Relaxed point defects in Na2Ge2Se5 (Cmcm)

Each is one defect in a periodic cell, named by the atoms that it adds and removes. Nearby atoms may have rearranged, and its site needn't be the most stable one. Unless it was free, the lattice is the bulk crystal's, which may come from another functional.

Se in place of one Na atom (Ge16Na15Se41, charge +3), loosely relaxed in r2SCAN+rVV10:
72
Lattice="0 -13.304 0 13.4141 0 0 6.707 -6.652 10.9908" pbc="T T T"
Na 8.642 -6.649 0.01
Se 11.646 -4.539 0.629
Se 0.556 -11.593 0.826
Se 4.696 -11.225 0.801
Se 8.7 -11.363 0.913
Se 2.159 -4.664 0.85
Se 6.752 -4.631 0.911
Ge 6.753 -9.999 0.957
Ge 13.655 -3.323 1.005
Se 6.592 -14.242 2.615
Se 2.848 -13.989 2.608
Ge 4.819 -12.715 2.627
Se 9.681 -7.132 2.62
Ge 11.647 -5.948 2.623
Se 10.385 -14.082 2.743
Se 13.442 -7.472 2.663
Na 4.47 -3.58 2.733
Ge 8.476 -12.827 2.785
Se 3.836 -7.272 2.793
Ge 1.896 -6.056 2.8
Na 9.007 -3.511 2.756
Se 13.387 -1.885 2.821
Na 2.531 -9.904 2.892
Se 6.754 -8.675 2.933
Na 10.561 -9.902 3.137
Se 13.278 -11.105 4.323
Se 6.673 -4.692 4.473
Se 11.441 -4.675 4.632
Se 4.576 -11.485 4.672
Se 15.426 -4.637 4.72
Ge 13.42 -3.374 4.689
Se 8.519 -11.57 4.824
Ge 6.584 -10.185 4.759
Na 11.448 -13.292 5.409
Na 8.509 -6.825 5.383
Na 15.272 -13.167 5.584
Na 4.701 -6.659 5.573
Se 8.684 -15.334 6.238
Ge 13.292 -9.786 6.219
Se 15.213 -8.385 6.155
Ge 6.681 -16.596 6.283
Se 11.272 -8.487 6.303
Se 4.688 -15.309 6.359
Se 13.414 -15.277 6.501
Se 6.518 -8.881 6.666
Na 17.228 -10.084 7.834
Na 9.197 -10.089 8.017
Se 13.459 -11.282 8.059
Se 6.661 -18.084 8.153
Ge 8.591 -13.928 8.169
Se 10.535 -12.714 8.176
Ge 15.169 -7.13 8.197
Se 17.07 -5.863 8.245
Na 15.708 -16.443 8.256
Na 11.223 -16.303 8.262
Se 6.727 -12.5 8.307
Ge 11.507 -7.259 8.35
Ge 18.344 -14.025 8.363
Se 16.368 -12.85 8.386
Se 9.535 -5.976 8.377
Se 13.277 -5.726 8.372
Ge 6.942 -16.654 9.976
Ge 13.456 -9.96 10.043
Se 8.87 -15.321 10.113
Se 13.472 -15.318 10.094
Se 15.398 -8.59 10.071
Se 7.258 -8.408 10.114
Se 11.381 -8.747 10.177
Se 18.36 -15.422 10.365
Na 11.467 -13.303 10.989
Se 8.793 -6.691 10.957
Na 17.86 -6.655 10.986

Se in place of one Na atom (Ge16Na15Se41, charge -1), relaxed in r2SCAN+rVV10:
72
Lattice="0 -13.304 0 13.4141 0 0 6.707 -6.652 10.9908" pbc="T T T"
Na 4.745 -6.644 0.059
Na 8.703 -6.639 0.091
Se 4.716 -11.431 0.746
Se 8.708 -11.369 0.774
Ge 6.686 -10.104 0.84
Se 1.943 -4.77 0.84
Ge 13.338 -3.503 0.923
Se 11.344 -4.787 0.974
Se 6.676 -4.578 1.001
Se 13.315 -11.166 1.079
Na 2.338 -10.194 2.604
Se 6.731 -14.197 2.708
Se 10.496 -14.008 2.742
Ge 4.83 -12.793 2.717
Ge 8.585 -12.745 2.721
Na 11.043 -10.055 2.7
Se 6.685 -8.668 2.713
Se 2.937 -14.041 2.759
Se 3.741 -7.396 2.79
Ge 1.844 -6.113 2.813
Na 4.362 -3.385 2.766
Na 9.007 -3.386 2.782
Se 13.433 -2.016 2.758
Se 13.398 -7.557 2.876
Se 9.609 -7.4 2.892
Ge 11.521 -6.138 2.927
Se 13.419 -11.241 4.525
Se 6.699 -4.586 4.508
Ge 6.69 -10.06 4.625
Se 4.723 -11.401 4.663
Se 8.697 -11.365 4.669
Se 15.413 -4.712 4.746
Ge 13.43 -3.386 4.681
Se 11.451 -4.707 4.84
Na 11.444 -13.269 5.484
Na 15.418 -13.267 5.463
Na 4.79 -6.667 5.52
Na 8.612 -6.637 5.591
Se 4.695 -15.185 6.257
Se 8.66 -15.174 6.287
Se 15.414 -8.563 6.325
Se 11.464 -8.526 6.303
Ge 6.677 -16.506 6.352
Ge 13.427 -9.889 6.378
Se 13.465 -15.282 6.496
Se 6.746 -8.723 6.489
Na 17.618 -9.983 8.08
Se 9.874 -5.665 8.117
Se 6.794 -17.939 8.218
Na 15.777 -16.542 8.22
Ge 18.227 -13.865 8.242
Na 9.12 -9.878 8.187
Na 11.184 -16.207 8.303
Ge 8.533 -13.857 8.269
Se 10.473 -12.628 8.274
Se 16.3 -12.624 8.266
Se 6.673 -12.415 8.311
Se 13.405 -11.268 8.286
Ge 11.626 -7.173 8.267
Ge 15.359 -7.22 8.315
Se 17.262 -5.948 8.264
Se 13.508 -5.769 8.367
Se 8.333 -7.309 9.361
Se 6.368 -9 9.947
Se 13.462 -15.313 10.036
Se 18.09 -15.287 10.148
Ge 6.69 -16.577 10.162
Se 8.663 -15.222 10.223
Ge 13.397 -9.81 10.17
Se 11.359 -8.554 10.192
Se 15.49 -8.636 10.224
Na 18.414 -6.656 10.982

Se in place of one Na atom (Ge16Na15Se41, charge -3), relaxed in r2SCAN+rVV10:
72
Lattice="0 -13.304 0 13.4141 0 0 6.707 -6.652 10.9908" pbc="T T T"
Se 3.903 -11.681 0.698
Se 1.993 -4.654 0.723
Se 11.454 -4.716 0.743
Ge 13.399 -3.337 0.784
Se 9.021 -11.131 0.853
Ge 6.599 -10.28 0.886
Se 6.758 -4.569 0.946
Se 13.231 -11.253 1.09
Se 6.724 -14.012 2.295
Ge 8.64 -12.649 2.613
Se 13.496 -7.539 2.606
Na 8.851 -3.33 2.648
Ge 4.688 -12.839 2.686
Na 2.204 -10.054 2.714
Se 6.826 -8.559 2.687
Se 3.829 -7.343 2.668
Se 9.729 -7.341 2.706
Ge 1.921 -6.07 2.652
Ge 11.639 -6.078 2.679
Na 4.619 -3.533 2.694
Se 13.45 -1.941 2.683
Se 10.431 -14.081 2.817
Na 11.052 -10.017 2.856
Se 3.171 -14.406 3.309
Se 4.7 -11.302 4.544
Se 13.353 -11.235 4.543
Ge 6.703 -9.984 4.519
Ge 13.51 -3.392 4.538
Se 15.498 -4.719 4.612
Se 6.768 -4.622 4.561
Se 8.61 -11.426 4.686
Se 11.602 -4.79 4.669
Na 8.653 -6.767 5.359
Na 11.457 -13.343 5.505
Na 4.76 -6.679 5.451
Na 15.334 -13.204 5.625
Se 8.739 -15.265 6.345
Se 4.857 -15.22 6.293
Se 15.288 -8.56 6.3
Se 13.495 -15.381 6.432
Ge 6.769 -16.613 6.456
Ge 13.38 -9.992 6.495
Se 6.676 -8.747 6.474
Se 11.385 -8.654 6.451
Se 9.928 -5.485 7.641
Se 17.153 -5.888 8.139
Na 17.795 -9.969 8.166
Se 6.754 -18.039 8.331
Na 11.332 -16.362 8.314
Ge 8.602 -13.901 8.294
Ge 18.316 -13.898 8.264
Se 10.52 -12.64 8.272
Se 16.418 -12.616 8.257
Se 6.758 -12.435 8.328
Na 8.92 -9.932 8.276
Ge 11.395 -7.089 8.287
Na 15.563 -16.648 8.37
Se 13.49 -11.38 8.358
Ge 15.371 -7.328 8.364
Se 13.455 -5.969 8.712
Se 6.552 -8.672 9.914
Se 13.468 -15.355 10.071
Ge 13.334 -9.619 10.142
Se 15.788 -8.84 10.122
Ge 6.672 -16.61 10.202
Se 8.678 -15.284 10.24
Se 18.132 -15.241 10.213
Se 10.562 -8.233 10.268
Se 8.909 -19.932 10.977
Na 11.621 -13.27 10.975
Na 15.338 -13.272 10.985
Na 17.936 -6.654 10.984

Se in place of one Na atom (Ge16Na15Se41, charge +2, atomic moments summing to 0.6 μB), loosely relaxed in r2SCAN+rVV10:
72
Lattice="0 -13.304 0 13.4141 0 0 6.707 -6.652 10.9908" pbc="T T T"
Na 11.056 -13.298 0.031
Na 4.772 -6.706 0.002
Na 8.616 -6.732 0.043
Se 11.499 -4.616 0.72
Se 4.733 -11.416 0.815
Se 2.038 -4.671 0.782
Se 13.69 -11.64 0.852
Se 8.71 -11.371 0.892
Ge 6.697 -10.087 0.894
Se 6.73 -4.657 0.908
Ge 13.497 -3.365 0.977
Se 13.408 -7.499 2.696
Se 3.793 -7.301 2.733
Se 9.634 -7.214 2.721
Ge 1.866 -6.066 2.742
Ge 11.583 -6.009 2.7
Na 4.414 -3.447 2.678
Na 9.006 -3.423 2.685
Se 6.715 -14.223 2.817
Se 2.941 -14.018 2.771
Se 10.474 -14.025 2.798
Ge 4.858 -12.786 2.762
Ge 8.562 -12.773 2.818
Na 2.556 -10.033 2.801
Se 6.727 -8.658 2.791
Se 13.424 -1.923 2.811
Na 10.719 -9.911 3.086
Se 13.348 -11.143 4.338
Se 6.7 -4.573 4.449
Se 4.72 -11.405 4.725
Ge 6.685 -10.06 4.698
Se 11.422 -4.672 4.666
Se 15.422 -4.678 4.677
Ge 13.424 -3.385 4.681
Se 8.66 -11.399 4.79
Na 11.461 -13.257 5.486
Na 15.367 -13.22 5.537
Na 8.602 -6.657 5.456
Na 4.752 -6.616 5.486
Ge 13.365 -9.827 6.234
Se 15.321 -8.468 6.164
Ge 6.7 -16.517 6.295
Se 8.698 -15.228 6.315
Se 11.359 -8.525 6.314
Se 4.707 -15.227 6.383
Se 13.436 -15.285 6.491
Se 6.665 -8.726 6.578
Na 17.424 -10.064 7.798
Na 9.182 -10.058 7.979
Se 6.715 -18.046 8.118
Se 13.439 -11.315 8.08
Na 15.734 -16.516 8.224
Na 11.151 -16.351 8.238
Ge 15.258 -7.192 8.197
Se 17.157 -5.918 8.221
Ge 8.578 -13.902 8.291
Se 10.52 -12.688 8.267
Ge 11.585 -7.248 8.33
Se 9.682 -5.929 8.266
Se 13.391 -5.756 8.301
Ge 18.296 -13.957 8.393
Se 16.34 -12.765 8.385
Se 6.711 -12.464 8.382
Ge 6.826 -16.685 10.02
Se 13.43 -15.403 10.025
Ge 13.439 -9.969 10.044
Se 15.44 -8.662 10.068
Se 6.78 -8.469 10.08
Se 8.777 -15.357 10.205
Se 11.449 -8.658 10.226
Se 18.269 -15.405 10.337
Se 8.252 -6.708 10.674

Se in place of one Na atom (Ge16Na15Se41, charge -2, atomic moments summing to 0.6 μB), loosely relaxed in r2SCAN+rVV10:
72
Lattice="0 -13.304 0 13.4141 0 0 6.707 -6.652 10.9908" pbc="T T T"
Se 4.447 -11.541 0.615
Se 8.859 -11.215 0.809
Se 11.39 -4.758 0.836
Se 1.944 -4.728 0.752
Ge 13.358 -3.416 0.808
Ge 6.613 -10.148 0.88
Se 6.723 -4.597 0.963
Se 13.197 -11.163 1.079
Se 6.767 -14.12 2.507
Ge 4.824 -12.792 2.632
Na 2.285 -10.122 2.563
Ge 8.624 -12.668 2.659
Se 6.765 -8.558 2.724
Se 3.768 -7.361 2.704
Ge 1.861 -6.092 2.712
Na 4.542 -3.515 2.722
Na 8.947 -3.375 2.656
Se 13.426 -1.993 2.701
Se 10.474 -14.019 2.777
Na 11.009 -10.01 2.781
Se 13.427 -7.549 2.765
Se 9.659 -7.346 2.788
Ge 11.575 -6.096 2.791
Se 3.052 -14.211 2.958
Se 4.712 -11.339 4.532
Se 13.359 -11.224 4.497
Se 6.759 -4.637 4.54
Ge 6.71 -10.011 4.555
Ge 13.464 -3.398 4.596
Se 8.661 -11.386 4.687
Se 11.505 -4.733 4.745
Se 15.447 -4.725 4.665
Na 11.458 -13.296 5.5
Na 15.352 -13.216 5.505
Na 4.755 -6.704 5.466
Na 8.645 -6.747 5.474
Se 4.766 -15.256 6.245
Se 8.702 -15.248 6.313
Se 15.351 -8.602 6.303
Ge 6.732 -16.587 6.399
Ge 13.404 -9.982 6.438
Se 13.475 -15.344 6.454
Se 6.668 -8.76 6.49
Se 11.414 -8.627 6.472
Se 9.788 -5.692 7.985
Ge 18.262 -13.88 8.189
Se 16.356 -12.618 8.199
Se 6.697 -12.421 8.214
Na 17.748 -9.978 8.214
Se 17.208 -5.943 8.187
Se 6.732 -17.982 8.302
Na 15.67 -16.594 8.318
Na 11.244 -16.413 8.285
Ge 8.551 -13.871 8.259
Se 10.462 -12.606 8.254
Se 13.449 -11.405 8.288
Ge 15.372 -7.313 8.326
Ge 11.54 -7.138 8.34
Na 9.002 -9.837 8.441
Se 13.512 -5.857 8.469
Se 6.503 -8.8 9.917
Se 13.436 -15.336 10.032
Se 18.085 -15.212 10.148
Ge 13.316 -9.762 10.115
Ge 6.643 -16.549 10.184
Se 8.636 -15.22 10.227
Se 15.635 -8.778 10.157
Se 11.073 -8.303 10.38
Se 9.131 -6.617 10.912
Na 11.531 -13.279 10.98
Na 15.36 -13.281 10.989
Na 18.108 -6.664 10.983

Se in place of one Na atom (Ge16Na15Se41, charge -4, atomic moments summing to 0.6 μB), loosely relaxed in r2SCAN+rVV10:
72
Lattice="0 -13.304 0 13.4141 0 0 6.707 -6.652 10.9908" pbc="T T T"
Se 3.907 -11.718 0.69
Se 1.995 -4.617 0.744
Se 11.412 -4.695 0.786
Ge 13.373 -3.332 0.787
Se 9.015 -11.158 0.868
Ge 6.589 -10.275 0.858
Se 6.784 -4.643 0.911
Se 13.285 -11.271 1.047
Se 6.722 -14.051 2.32
Se 13.507 -7.518 2.52
Ge 8.625 -12.667 2.631
Na 2.181 -10.019 2.589
Ge 4.679 -12.879 2.678
Na 11.139 -10.001 2.727
Se 6.826 -8.564 2.676
Se 3.858 -7.292 2.713
Ge 11.637 -6.076 2.704
Ge 1.936 -6.049 2.658
Na 4.672 -3.59 2.695
Na 8.816 -3.351 2.653
Se 13.446 -1.915 2.672
Se 10.412 -14.101 2.841
Se 9.739 -7.351 2.768
Se 3.194 -14.471 3.304
Se 4.669 -11.309 4.511
Se 13.36 -11.205 4.523
Ge 6.675 -9.998 4.497
Ge 13.514 -3.357 4.535
Se 15.486 -4.702 4.621
Se 6.781 -4.569 4.589
Se 8.547 -11.463 4.708
Se 11.635 -4.786 4.69
Na 8.626 -6.744 5.378
Na 11.451 -13.289 5.509
Na 4.788 -6.615 5.479
Na 15.368 -13.175 5.586
Se 4.866 -15.186 6.332
Se 15.287 -8.533 6.271
Se 13.494 -15.346 6.426
Se 8.713 -15.202 6.362
Se 6.652 -8.752 6.449
Se 11.39 -8.626 6.411
Ge 6.772 -16.595 6.527
Ge 13.382 -9.965 6.479
Se 9.91 -5.486 7.637
Na 17.866 -9.996 8.137
Se 17.143 -5.868 8.128
Se 10.466 -12.479 8.192
Se 16.441 -12.527 8.196
Na 8.844 -9.951 8.233
Na 11.333 -16.403 8.333
Se 13.495 -11.346 8.337
Ge 11.37 -7.097 8.275
Se 6.755 -18.011 8.386
Na 15.578 -16.638 8.359
Ge 18.211 -13.98 8.386
Ge 8.701 -13.946 8.403
Ge 15.385 -7.336 8.35
Se 6.74 -12.639 8.674
Se 13.448 -5.994 8.705
Se 6.52 -8.685 9.908
Se 13.479 -15.356 10.052
Se 15.844 -8.847 10.099
Ge 6.683 -16.429 10.233
Se 9.15 -15.38 10.215
Se 17.713 -15.374 10.212
Ge 13.366 -9.626 10.162
Se 10.503 -8.265 10.225
Na 11.525 -13.317 10.891
Na 15.423 -13.34 10.948
Se 8.89 -19.931 10.981
Na 17.942 -19.905 10.976

Se in place of one Ge atom (Ge15Na16Se41, charge +2), loosely relaxed in r2SCAN+rVV10:
72
Lattice="0 -13.304 0 13.4141 0 0 6.707 -6.652 10.9908" pbc="T T T"
Na 8.668 -6.693 0.004
Se 1.864 -4.814 0.75
Se 4.629 -11.392 0.79
Se 8.619 -11.249 0.812
Ge 6.578 -10.059 0.766
Se 11.295 -4.757 0.787
Ge 13.272 -3.441 0.845
Se 13.459 -11.303 0.979
Se 6.762 -4.588 0.993
Se 10.489 -13.84 2.748
Ge 4.831 -12.755 2.75
Ge 8.535 -12.645 2.75
Na 2.337 -10.259 2.747
Na 11.172 -10.322 2.748
Se 6.535 -8.553 2.738
Se 4.346 -7.738 2.733
Se 1.856 -6.162 2.718
Na 8.948 -3.227 2.747
Se 13.398 -2.035 2.724
Se 2.947 -14.051 2.756
Se 6.726 -14.142 2.757
Se 9.727 -7.574 2.762
Se 13.333 -7.527 2.756
Ge 11.437 -6.076 2.753
Na 4.652 -3.249 2.758
Se 13.456 -11.284 4.52
Se 6.765 -4.579 4.506
Ge 13.314 -3.433 4.614
Se 4.638 -11.376 4.701
Se 8.632 -11.23 4.676
Ge 6.585 -10.047 4.721
Se 15.343 -4.784 4.669
Se 11.343 -4.745 4.717
Na 15.405 -13.33 5.531
Na 8.669 -6.675 5.505
Na 4.783 -6.561 5.545
Na 11.467 -13.295 5.555
Se 4.743 -15.234 6.305
Se 8.719 -15.189 6.323
Ge 13.446 -9.893 6.35
Se 11.464 -8.578 6.275
Se 15.431 -8.57 6.273
Ge 6.744 -16.524 6.365
Se 13.464 -15.444 6.479
Se 6.626 -8.653 6.522
Na 9.126 -9.835 8.107
Se 6.738 -17.946 8.25
Na 17.669 -9.919 8.18
Ge 11.574 -7.214 8.236
Ge 15.278 -7.172 8.218
Se 9.639 -5.989 8.231
Se 17.167 -5.874 8.214
Se 13.411 -5.741 8.206
Na 10.981 -16.565 8.27
Ge 18.273 -13.874 8.271
Ge 8.563 -13.828 8.284
Se 16.338 -12.649 8.272
Se 10.453 -12.53 8.269
Se 6.695 -12.399 8.288
Se 13.445 -11.291 8.251
Na 15.831 -16.487 8.37
Se 13.344 -15.319 9.955
Se 6.73 -8.795 9.977
Ge 13.456 -9.868 10.136
Ge 6.747 -16.551 10.152
Se 8.736 -15.227 10.223
Se 18.181 -15.231 10.237
Se 11.464 -8.568 10.203
Se 15.437 -8.536 10.174
Na 11.513 -13.225 10.921
Na 18.166 -6.637 10.926
Na 8.7 -6.711 10.961

Se in place of one Ge atom (Ge15Na16Se41, charge +1, atomic moments summing to 0.6 μB), loosely relaxed in r2SCAN+rVV10:
72
Lattice="0 -13.304 0 13.4141 0 0 6.707 -6.652 10.9908" pbc="T T T"
Na 8.664 -6.659 0
Se 2.089 -4.705 0.658
Se 4.616 -11.392 0.791
Se 8.588 -11.236 0.833
Ge 6.549 -10.027 0.787
Se 11.511 -4.889 0.785
Ge 13.44 -3.482 0.803
Se 13.444 -11.29 0.986
Se 6.755 -4.583 1.002
Se 10.482 -13.881 2.745
Ge 4.816 -12.762 2.749
Ge 8.54 -12.664 2.749
Na 11.133 -10.169 2.742
Na 2.344 -10.146 2.743
Se 6.474 -8.529 2.741
Se 4.214 -7.614 2.744
Se 1.781 -6.054 2.733
Na 9.096 -3.366 2.75
Se 13.418 -2.117 2.731
Se 2.937 -14.067 2.753
Se 6.717 -14.144 2.752
Se 13.417 -7.733 2.774
Se 9.642 -7.468 2.752
Ge 11.568 -6.235 2.751
Na 4.512 -3.363 2.763
Se 13.441 -11.276 4.505
Se 6.756 -4.581 4.493
Se 4.621 -11.378 4.7
Se 8.601 -11.223 4.657
Ge 6.556 -10.021 4.702
Se 11.507 -4.858 4.699
Ge 13.444 -3.47 4.668
Se 15.493 -4.721 4.808
Na 11.455 -13.292 5.515
Na 15.368 -13.349 5.505
Na 8.665 -6.652 5.497
Na 4.762 -6.557 5.546
Ge 6.734 -16.528 6.347
Se 4.739 -15.226 6.302
Se 8.705 -15.191 6.304
Ge 13.439 -9.899 6.345
Se 11.449 -8.593 6.288
Se 15.426 -8.577 6.293
Se 13.384 -15.381 6.484
Se 6.608 -8.65 6.524
Se 6.728 -17.944 8.238
Na 10.994 -16.554 8.219
Se 10.455 -12.528 8.237
Na 9.038 -9.832 8.196
Ge 11.558 -7.21 8.234
Ge 15.279 -7.173 8.228
Se 9.628 -5.979 8.237
Se 17.165 -5.874 8.24
Se 13.405 -5.748 8.22
Na 15.75 -16.487 8.276
Ge 18.26 -13.87 8.265
Ge 8.568 -13.827 8.264
Se 16.33 -12.638 8.259
Se 6.692 -12.407 8.273
Se 13.434 -11.288 8.255
Na 17.694 -9.908 8.257
Se 13.321 -15.305 9.958
Se 6.668 -8.729 9.988
Ge 6.741 -16.555 10.146
Ge 13.445 -9.871 10.144
Se 18.163 -15.251 10.211
Se 8.725 -15.225 10.2
Se 11.453 -8.567 10.196
Se 15.422 -8.534 10.188
Na 11.471 -13.211 10.936
Na 8.662 -6.71 10.984
Na 18.152 -6.635 10.96

Na in place of one Se atom (Ge16Na17Se39, charge +1), loosely relaxed in r2SCAN+rVV10:
72
Lattice="0 -13.304 0 13.4141 0 0 6.707 -6.652 10.9908" pbc="T T T"
Na 1.981 -13.133 0.051
Se 11.532 -4.575 0.597
Se 8.797 -11.373 0.74
Se 2.111 -4.662 0.723
Ge 13.549 -3.324 0.747
Se 4.828 -11.373 0.793
Ge 6.805 -10.055 0.817
Se 13.239 -11.275 1.113
Se 6.422 -4.742 1.192
Ge 11.544 -5.902 2.547
Na 10.946 -9.89 2.632
Se 13.365 -7.426 2.624
Ge 1.906 -6.083 2.604
Se 13.552 -1.893 2.624
Se 6.759 -14.176 2.724
Se 10.531 -14.134 2.663
Ge 8.677 -12.81 2.662
Na 2.379 -10.17 2.695
Se 6.826 -8.65 2.724
Se 3.693 -7.497 2.675
Se 9.618 -7.125 2.672
Se 2.979 -13.845 2.816
Ge 4.945 -12.674 2.789
Na 8.776 -3.405 2.816
Na 4.378 -3.261 2.875
Se 11.476 -4.536 4.537
Ge 13.511 -3.26 4.524
Se 8.92 -11.424 4.593
Ge 6.968 -10.069 4.617
Se 6.585 -4.685 4.583
Se 15.422 -4.728 4.61
Se 4.948 -11.319 4.749
Se 13.817 -10.855 4.79
Na 4.951 -7.003 5.23
Na 11.643 -13.115 5.397
Na 13.289 -6.626 5.45
Na 8.794 -6.505 5.547
Na 15.531 -13.145 5.576
Se 8.557 -15.456 6.329
Se 4.597 -15.3 6.388
Se 13.52 -15.274 6.415
Ge 6.539 -16.699 6.476
Se 7.093 -8.729 6.466
Se 11.44 -8.633 6.493
Ge 13.599 -9.727 6.803
Se 17.114 -7.054 7.8
Ge 15.017 -7.946 8.106
Na 11.184 -16.416 8.199
Ge 8.54 -14.029 8.229
Se 10.5 -12.848 8.197
Se 6.758 -12.494 8.181
Na 18.24 -9.844 8.196
Na 15.729 -16.501 8.27
Ge 18.236 -13.824 8.27
Se 16.427 -12.424 8.276
Na 9.165 -10.088 8.317
Se 13.56 -6.033 8.293
Se 9.698 -5.752 8.32
Se 6.412 -18.096 8.393
Se 13.286 -11.399 8.434
Ge 11.474 -7.175 8.41
Se 6.938 -8.579 9.932
Se 13.477 -15.348 9.956
Ge 6.562 -16.595 10.227
Se 8.583 -15.331 10.229
Se 18.056 -15.169 10.244
Se 15.195 -8.799 10.311
Se 11.245 -8.604 10.318
Ge 13.179 -10.024 10.355
Na 18.091 -6.765 10.816
Na 15.263 -13.15 10.922
Na 11.382 -13.448 10.968

Na in place of one Se atom (Ge16Na17Se39, charge +3), loosely relaxed in r2SCAN+rVV10:
72
Lattice="0 -13.304 0 13.4141 0 0 6.707 -6.652 10.9908" pbc="T T T"
Na 2.019 -13.223 0.105
Na 4.795 -6.792 0.056
Na 11.761 -13.066 0.155
Se 8.575 -11.549 0.627
Se 4.679 -11.517 0.722
Ge 6.59 -10.124 0.757
Se 2.056 -4.665 0.802
Se 11.479 -4.693 0.802
Se 6.701 -4.788 0.874
Ge 13.458 -3.377 0.943
Se 13.666 -10.999 0.993
Na 2.673 -10.034 2.512
Se 10.464 -14.138 2.561
Se 6.805 -8.744 2.642
Se 13.503 -7.586 2.589
Na 8.941 -3.498 2.583
Ge 8.547 -12.914 2.692
Se 9.705 -7.405 2.67
Ge 1.968 -6.136 2.661
Ge 11.607 -6.142 2.675
Na 4.435 -3.455 2.749
Se 6.651 -14.288 2.773
Se 2.899 -14.041 2.821
Ge 4.819 -12.806 2.761
Na 11.131 -10.026 2.754
Se 3.878 -7.386 2.762
Se 13.451 -2.086 2.92
Se 8.76 -11.376 4.504
Se 6.746 -4.597 4.485
Se 12.855 -11.527 4.648
Ge 6.714 -10.107 4.586
Se 4.715 -11.378 4.657
Se 15.471 -4.944 4.738
Ge 13.519 -3.577 4.738
Se 11.583 -4.979 4.78
Na 11.464 -13.975 5.229
Na 13.531 -7.393 5.545
Na 8.649 -6.695 5.455
Na 15.236 -13.26 5.552
Na 4.785 -6.586 5.569
Se 8.851 -15.252 6.121
Se 4.848 -15.112 6.248
Ge 6.783 -16.49 6.29
Se 6.658 -8.717 6.424
Se 10.893 -8.772 6.471
Se 13.507 -15.552 6.597
Ge 12.006 -10.876 6.665
Se 6.949 -12.271 7.949
Se 13.953 -10.497 7.924
Ge 8.76 -13.766 7.965
Se 6.775 -17.83 8.236
Na 15.988 -16.31 8.23
Ge 5.047 -13.706 8.16
Se 10.824 -12.508 8.166
Se 16.535 -12.466 8.208
Se 13.353 -6.06 8.176
Na 11.215 -16.774 8.298
Se 9.565 -5.97 8.295
Na 8.724 -9.755 8.393
Ge 11.351 -7.38 8.444
Na 17.973 -9.794 8.502
Se 17.1 -5.791 8.596
Ge 15.193 -6.559 9.584
Se 13.418 -15.407 9.933
Se 8.997 -15.064 9.967
Ge 6.932 -16.353 10.08
Se 18.439 -14.951 10.182
Ge 13.381 -9.916 10.161
Se 6.745 -8.57 10.157
Se 11.343 -8.721 10.379
Se 15.405 -8.685 10.568
Na 15.438 -13.37 10.895

Na in place of one Se atom (Ge16Na17Se39, charge -1), relaxed in r2SCAN+rVV10:
72
Lattice="0 -13.304 0 13.4141 0 0 6.707 -6.652 10.9908" pbc="T T T"
Na 2.011 -13.25 0.087
Se 11.487 -4.669 0.678
Se 4.769 -11.443 0.839
Se 8.719 -11.429 0.822
Se 2.063 -4.711 0.763
Ge 13.491 -3.382 0.823
Ge 6.744 -10.11 0.867
Se 6.591 -4.818 0.904
Se 13.362 -11.228 0.979
Na 8.823 -3.291 2.346
Ge 11.511 -6.034 2.614
Na 4.553 -3.326 2.554
Se 6.731 -8.659 2.737
Se 13.384 -7.494 2.694
Se 9.635 -7.324 2.669
Ge 1.894 -6.101 2.678
Se 13.468 -1.937 2.689
Se 2.978 -14.006 2.83
Se 10.514 -14.029 2.78
Ge 8.62 -12.756 2.801
Ge 4.884 -12.741 2.834
Na 2.185 -10.216 2.82
Se 3.722 -7.458 2.805
Se 6.745 -14.18 2.935
Na 11.147 -10.115 2.866
Se 13.357 -11.376 4.472
Se 6.783 -4.569 4.475
Se 11.412 -4.635 4.579
Ge 13.427 -3.332 4.577
Se 8.762 -11.326 4.715
Ge 6.756 -10.034 4.667
Se 15.374 -4.739 4.661
Se 4.761 -11.332 4.757
Na 4.832 -6.589 5.544
Na 11.489 -13.267 5.558
Na 15.319 -13.226 5.57
Na 8.828 -6.677 5.597
Na 13.309 -6.682 5.571
Ge 13.628 -9.575 6.083
Ge 6.753 -16.518 6.335
Se 8.776 -15.255 6.319
Se 4.752 -15.207 6.273
Se 11.178 -8.605 6.368
Se 13.447 -15.405 6.502
Se 6.738 -8.668 6.505
Se 13.502 -11.118 8.015
Ge 15.308 -7.779 8.108
Se 6.654 -17.937 8.217
Ge 18.303 -13.823 8.218
Se 16.433 -12.486 8.218
Se 6.787 -12.412 8.207
Na 9.121 -9.909 8.24
Se 17.111 -6.198 8.199
Na 15.759 -16.859 8.267
Na 11.248 -16.727 8.264
Ge 8.643 -13.872 8.264
Se 10.551 -12.601 8.272
Ge 11.49 -7.267 8.332
Se 13.499 -6.019 8.351
Se 9.64 -5.891 8.392
Na 17.92 -9.8 8.48
Se 13.455 -15.444 9.979
Se 6.826 -8.63 10.008
Ge 6.703 -16.536 10.108
Ge 13.46 -10.001 10.095
Se 8.711 -15.239 10.221
Se 18.151 -15.179 10.181
Se 11.411 -8.717 10.244
Se 15.382 -8.679 10.479
Na 15.35 -13.325 10.872
Na 18.094 -6.635 10.922
Na 11.425 -13.466 10.959
